Relaxed structures: AlSb/Al0.4375Ga0.5625Sb on Al0.1875Ga0.8125Sb(001)

Each layer is strained to the substrate's lattice, and an alloy is one quasirandom cell.

A superlattice of the two layers (Al34Ga14Sb48), relaxed in r2SCAN:
96
Lattice="8.655 0 0 0 8.655 0 0 0 37.0701" pbc="T T T"
Al 4.33 4.329 0.783
Al 8.653 4.329 0.777
Al 4.33 8.654 0.783
Al 8.653 8.654 0.777
Sb 2.163 0 2.329
Sb 2.163 4.328 2.33
Sb 6.494 4.331 2.334
Sb 6.494 8.652 2.333
Al 2.164 2.164 3.881
Al 6.493 2.164 3.882
Al 2.164 6.492 3.882
Al 6.493 6.492 3.885
Sb 0.001 2.164 5.434
Sb 4.329 2.164 5.433
Sb 0.002 6.492 5.435
Sb 4.328 6.492 5.434
Al 0.002 0.001 6.986
Al 4.328 0.001 6.985
Al 0.002 4.328 6.986
Al 4.328 4.328 6.985
Sb 2.165 0.001 8.538
Sb 6.492 0 8.537
Sb 2.165 4.328 8.537
Sb 6.492 4.328 8.537
Al 2.165 2.164 10.089
Al 6.493 2.164 10.089
Al 2.165 6.491 10.089
Al 6.493 6.491 10.089
Sb 0.001 2.164 11.642
Sb 4.328 2.164 11.64
Sb 0.001 6.491 11.642
Sb 4.329 6.491 11.64
Al 0.001 0 13.194
Al 4.328 0 13.192
Al 0.001 4.328 13.195
Al 4.328 4.328 13.192
Sb 2.167 0.001 14.746
Sb 6.49 0.001 14.745
Sb 2.167 4.327 14.747
Sb 6.49 4.327 14.746
Al 2.167 2.164 16.301
Al 6.488 2.164 16.3
Al 2.167 6.492 16.299
Al 6.488 6.492 16.295
Sb 0 2.163 17.845
Sb 8.652 6.492 17.839
Sb 4.328 2.163 17.857
Sb 4.33 6.492 17.853
Ga 4.33 4.33 19.391
Al 8.653 4.331 19.388
Ga 4.329 8.652 19.396
Al 8.653 8.652 19.39
Sb 6.483 0 20.937
Sb 2.173 4.334 20.924
Sb 6.481 4.327 20.931
Sb 2.17 8.648 20.93
Al 2.17 2.167 22.468
Ga 6.48 2.167 22.468
Ga 2.172 6.487 22.463
Ga 6.481 6.487 22.465
Sb 4.335 2.164 24.014
Sb 8.643 2.171 23.997
Sb -0.001 6.483 23.985
Sb 4.327 6.49 24.003
Ga 4.332 4.332 25.536
Ga 8.649 4.332 25.531
Ga 4.332 8.651 25.536
Al 8.649 8.65 25.531
Sb 2.171 0 27.066
Sb 2.165 4.327 27.06
Sb 6.489 4.335 27.071
Sb 6.482 8.645 27.078
Al 2.169 2.165 28.611
Al 6.485 2.164 28.615
Al 2.167 6.49 28.607
Ga 6.48 6.487 28.61
Sb 8.643 6.491 30.138
Sb 0 2.163 30.151
Sb 4.327 2.166 30.169
Sb 4.334 6.488 30.158
Ga 4.332 4.332 31.697
Al 8.651 4.333 31.69
Al 8.651 8.649 31.691
Ga 4.332 8.65 31.695
Sb 6.484 0 33.237
Sb 2.171 4.337 33.225
Sb 6.484 4.328 33.236
Sb 2.171 8.645 33.225
Al 2.17 2.164 34.762
Ga 6.484 2.164 34.766
Ga 2.171 6.491 34.764
Ga 6.484 6.491 34.766
Sb 4.333 2.164 36.311
Sb 8.648 2.164 36.299
Sb 0 6.492 36.293
Sb 4.327 6.491 36.305
